Relaxed point defects in CaAu3Ga3 (P21/m)

Each is one defect in a periodic cell, named by the atoms that it adds and removes. Nearby atoms may have rearranged, and its site needn't be the most stable one. Unless it was free, the lattice is the bulk crystal's, which may come from another functional.

One interstitial S atom (Au30Ca10Ga30S), relaxed in r2SCAN with the lattice free:
71
Lattice="-4.0136 -4.6784 -8.5454 6.7871 -9.4333 -0.016 -6.7632 -14.1303 0.0927" pbc="T T T"
Au -2.402 -24.763 -8.072
Au -2.325 -15.268 -8.074
Au -2.498 -19.881 -7.971
Au -9.138 -19.839 -7.993
Au -0.951 -11.469 -8.035
Ga -6.06 -10.456 -7.852
Ga -5.12 -24.668 -7.753
Ga 1.847 -15.221 -7.769
Ga -4.933 -15.313 -7.75
Au -3.526 -10.51 -7.716
Ga -5.096 -19.987 -7.591
Ga -0.882 -17.613 -7.394
Ga -0.845 -7.96 -7.387
Ga -7.639 -17.565 -7.296
Ga -7.653 -13.122 -7.339
Ga -0.36 -13.741 -7.071
Ca -3.582 -13.05 -5.982
Ca 3.091 -12.831 -5.985
Ca -3.736 -22.357 -5.885
Ca -3.838 -17.656 -5.902
Ca -3.898 -8.09 -5.891
Ga -1.272 -19.966 -5.677
Ga -8.108 -15.305 -5.587
Ga -1.651 -10.531 -5.605
Ga -1.377 -5.73 -5.636
Ga -1.531 -15.491 -5.478
S 1.644 -10.544 -5.389
Au -5.463 -10.689 -5.331
Au -5.52 -15.214 -5.216
Au 1.139 -15.043 -5.246
Au -5.566 -20.064 -5.049
Au -0.312 -17.652 -4.789
Au -0.74 -8.201 -4.821
Au -0.68 -22.354 -4.736
Au -7.208 -17.586 -4.654
Au -0.776 -12.851 -4.576
Au -3.186 -5.853 -3.809
Au -2.999 -19.942 -3.739
Au 3.737 -10.576 -3.663
Au -3.266 -15.361 -3.56
Au -3.446 -10.575 -3.498
Au -5.088 -12.995 -3.25
Au 1.757 -13.161 -3.067
Au 1.756 -7.823 -3.058
Au 1.772 -17.52 -2.981
Au -5.054 -17.843 -2.926
Ga -2.193 -17.591 -2.9
Ga 4.382 -12.978 -2.843
Ca 0.263 -10.509 -2.801
Ga -2.324 -8.355 -2.836
Ga -2.408 -22.296 -2.727
Ga -2.516 -12.913 -2.707
Ca -0.006 -19.986 -2.442
Ca -6.834 -15.335 -2.366
Ca -0.173 -15.264 -2.318
Ca -0.364 -5.855 -2.293
Ga 3.195 -15.925 -1.312
Ga -3.537 -19.155 -1.19
Ga 3.748 -10.629 -1.08
Ga -3.054 -15.249 -0.97
Ga -2.955 -10.647 -0.951
Ga -5.624 -12.928 -0.723
Ga 1.053 -12.853 -0.642
Ga 1.105 -8.286 -0.641
Ga 1.067 -17.656 -0.501
Au 5.351 -8.231 -0.453
Ga 1.098 -3.5 -0.484
Au -1.511 -3.385 -0.37
Au -1.51 -17.613 -0.276
Au -1.542 -12.979 -0.258
Au -1.522 -8.296 -0.324
